Relaxed structures: Ag2HgSiS4

In Ag2HgSiS4, every Ag atom was replaced by Na, K or Au. Each began in the structure of Ag2HgSiS4, and the atoms and the lattice relaxed within its symmetry.

Ag2HgSiS4 (I-42m), relaxed in WC (GPAW):
{"group": "I-42m", "cell": {"a": 5.553, "c": 11.328}, "sites": [["Ag", "4d", 0, 0.5, 0.25], ["Hg", "2a", 0, 0, 0], ["S", "8i", 0.217, 0.217, 0.6156], ["Si", "2b", 0, 0, 0.5]]}

Ag2HgSiS4 (I-42m), relaxed in MS1 (VASP):
{"group": "I-42m", "cell": {"a": 5.582, "c": 11.603}, "sites": [["Ag", "4d", 0, 0.5, 0.25], ["Hg", "2a", 0, 0, 0], ["S", "8i", 0.2152, 0.2152, 0.6125], ["Si", "2b", 0, 0, 0.5]]}

Ag2HgSiS4 (I-42m), relaxed in HISS+SOC (our DFT code):
{"group": "I-42m", "cell": {"a": 5.504, "c": 11.744}, "sites": [["Ag", "4d", 0, 0.5, 0.25], ["Hg", "2a", 0, 0, 0], ["S", "8i", 0.2169, 0.2169, 0.61], ["Si", "2b", 0, 0, 0.5]]}

Na2HgSiS4 (I-42m), relaxed in PBEsol (our DFT code):
{"group": "I-42m", "cell": {"a": 5.485, "c": 12.777}, "sites": [["Hg", "2a", 0, 0, 0], ["Na", "4d", 0, 0.5, 0.25], ["S", "8i", 0.2159, 0.2159, 0.6036], ["Si", "2b", 0, 0, 0.5]]}

Na2HgSiS4 (I-42m), relaxed in WC (GPAW):
{"group": "I-42m", "cell": {"a": 5.5, "c": 12.819}, "sites": [["Hg", "2a", 0, 0, 0], ["Na", "4d", 0, 0.5, 0.25], ["S", "8i", 0.2154, 0.2154, 0.6036], ["Si", "2b", 0, 0, 0.5]]}

Na2HgSiS4 (I-42m), relaxed in MS1 (VASP):
{"group": "I-42m", "cell": {"a": 5.548, "c": 12.667}, "sites": [["Hg", "2a", 0, 0, 0], ["Na", "4d", 0, 0.5, 0.25], ["S", "8i", 0.2135, 0.2135, 0.6041], ["Si", "2b", 0, 0, 0.5]]}

Na2HgSiS4 (I-42m), relaxed in HISS+SOC (our DFT code):
{"group": "I-42m", "cell": {"a": 5.481, "c": 12.759}, "sites": [["Hg", "2a", 0, 0, 0], ["Na", "4d", 0, 0.5, 0.25], ["S", "8i", 0.2154, 0.2154, 0.6023], ["Si", "2b", 0, 0, 0.5]]}

K2HgSiS4 (I-42m), unstable to distortion according to a learned potential, relaxed in PBEsol (our DFT code):
{"group": "I-42m", "cell": {"a": 5.543, "c": 14.331}, "sites": [["Hg", "2a", 0, 0, 0], ["K", "4d", 0, 0.5, 0.25], ["S", "8i", 0.2149, 0.2149, 0.5917], ["Si", "2b", 0, 0, 0.5]]}

K2HgSiS4 (I-42m), unstable to distortion according to a learned potential, relaxed in WC (GPAW):
{"group": "I-42m", "cell": {"a": 5.558, "c": 14.336}, "sites": [["Hg", "2a", 0, 0, 0], ["K", "4d", 0, 0.5, 0.25], ["S", "8i", 0.2143, 0.2143, 0.592], ["Si", "2b", 0, 0, 0.5]]}

K2HgSiS4 (I-42m), unstable to distortion according to a learned potential, relaxed in MS1 (VASP):
{"group": "I-42m", "cell": {"a": 5.631, "c": 14.475}, "sites": [["Hg", "2a", 0, 0, 0], ["K", "4d", 0, 0.5, 0.25], ["S", "8i", 0.2119, 0.2119, 0.5904], ["Si", "2b", 0, 0, 0.5]]}

K2HgSiS4 (I-42m), unstable to distortion according to a learned potential, relaxed in HSE06 (our DFT code):
{"group": "I-42m", "cell": {"a": 5.603, "c": 14.392}, "sites": [["Hg", "2a", 0, 0, 0], ["K", "4d", 0, 0.5, 0.25], ["S", "8i", 0.2133, 0.2133, 0.5906], ["Si", "2b", 0, 0, 0.5]]}

K2HgSiS4 (I-42m), unstable to distortion according to a learned potential, relaxed in HISS+SOC (our DFT code):
{"group": "I-42m", "cell": {"a": 5.542, "c": 14.38}, "sites": [["Hg", "2a", 0, 0, 0], ["K", "4d", 0, 0.5, 0.25], ["S", "8i", 0.2145, 0.2145, 0.5901], ["Si", "2b", 0, 0, 0.5]]}

Au2HgSiS4 (I-42m), unstable to distortion according to a learned potential, relaxed in PBEsol (our DFT code):
{"group": "I-42m", "cell": {"a": 5.6, "c": 10.943}, "sites": [["Au", "4d", 0, 0.5, 0.25], ["Hg", "2a", 0, 0, 0], ["S", "8i", 0.2182, 0.2182, 0.6182], ["Si", "2b", 0, 0, 0.5]]}

Au2HgSiS4 (I-42m), unstable to distortion according to a learned potential, relaxed in WC (GPAW):
{"group": "I-42m", "cell": {"a": 5.622, "c": 11.008}, "sites": [["Au", "4d", 0, 0.5, 0.25], ["Hg", "2a", 0, 0, 0], ["S", "8i", 0.2177, 0.2177, 0.6175], ["Si", "2b", 0, 0, 0.5]]}

Au2HgSiS4 (I-42m), unstable to distortion according to a learned potential, relaxed in MS1 (VASP):
{"group": "I-42m", "cell": {"a": 5.647, "c": 11.008}, "sites": [["Au", "4d", 0, 0.5, 0.25], ["Hg", "2a", 0, 0, 0], ["S", "8i", 0.2158, 0.2158, 0.6174], ["Si", "2b", 0, 0, 0.5]]}

Au2HgSiS4 (I-42m), unstable to distortion according to a learned potential, relaxed in HSE06 (our DFT code):
{"group": "I-42m", "cell": {"a": 5.605, "c": 11.243}, "sites": [["Au", "4d", 0, 0.5, 0.25], ["Hg", "2a", 0, 0, 0], ["S", "8i", 0.2167, 0.2167, 0.6146], ["Si", "2b", 0, 0, 0.5]]}

Au2HgSiS4 (I-42m), unstable to distortion according to a learned potential, relaxed in HISS+SOC (our DFT code):
{"group": "I-42m", "cell": {"a": 5.555, "c": 11.191}, "sites": [["Au", "4d", 0, 0.5, 0.25], ["Hg", "2a", 0, 0, 0], ["S", "8i", 0.2177, 0.2177, 0.6141], ["Si", "2b", 0, 0, 0.5]]}

Na2HgSiS4 (I-42m), held on the lattice of Ag2HgSiS4, relaxed in r2SCAN (our DFT code):
{"group": "I-42m", "cell": {"a": 5.567, "c": 11.572}, "sites": [["Hg", "2a", 0, 0, 0], ["Na", "4d", 0, 0.5, 0.25], ["S", "8i", 0.215, 0.215, 0.6086], ["Si", "2b", 0, 0, 0.5]]}

Na2HgSiS4 (I-42m), held on the lattice of Ag2HgSiS4, relaxed in PBEsol (our DFT code):
{"group": "I-42m", "cell": {"a": 5.534, "c": 11.326}, "sites": [["Hg", "2a", 0, 0, 0], ["Na", "4d", 0, 0.5, 0.25], ["S", "8i", 0.2172, 0.2172, 0.6094], ["Si", "2b", 0, 0, 0.5]]}

Na2HgSiS4 (I-42m), held on the lattice of Ag2HgSiS4, relaxed in WC (GPAW):
{"group": "I-42m", "cell": {"a": 5.553, "c": 11.328}, "sites": [["Hg", "2a", 0, 0, 0], ["Na", "4d", 0, 0.5, 0.25], ["S", "8i", 0.2167, 0.2167, 0.6095], ["Si", "2b", 0, 0, 0.5]]}

Na2HgSiS4 (I-42m), held on the lattice of Ag2HgSiS4, relaxed in MS1 (VASP):
{"group": "I-42m", "cell": {"a": 5.582, "c": 11.603}, "sites": [["Hg", "2a", 0, 0, 0], ["Na", "4d", 0, 0.5, 0.25], ["S", "8i", 0.2144, 0.2144, 0.6084], ["Si", "2b", 0, 0, 0.5]]}

Na2HgSiS4 (I-42m), held on the lattice of Ag2HgSiS4, relaxed in HSE06 (our DFT code):
{"group": "I-42m", "cell": {"a": 5.559, "c": 11.697}, "sites": [["Hg", "2a", 0, 0, 0], ["Na", "4d", 0, 0.5, 0.25], ["S", "8i", 0.2154, 0.2154, 0.6076], ["Si", "2b", 0, 0, 0.5]]}

Na2HgSiS4 (I-42m), held on the lattice of Ag2HgSiS4, relaxed in HISS+SOC (our DFT code):
{"group": "I-42m", "cell": {"a": 5.504, "c": 11.744}, "sites": [["Hg", "2a", 0, 0, 0], ["Na", "4d", 0, 0.5, 0.25], ["S", "8i", 0.2163, 0.2163, 0.6067], ["Si", "2b", 0, 0, 0.5]]}
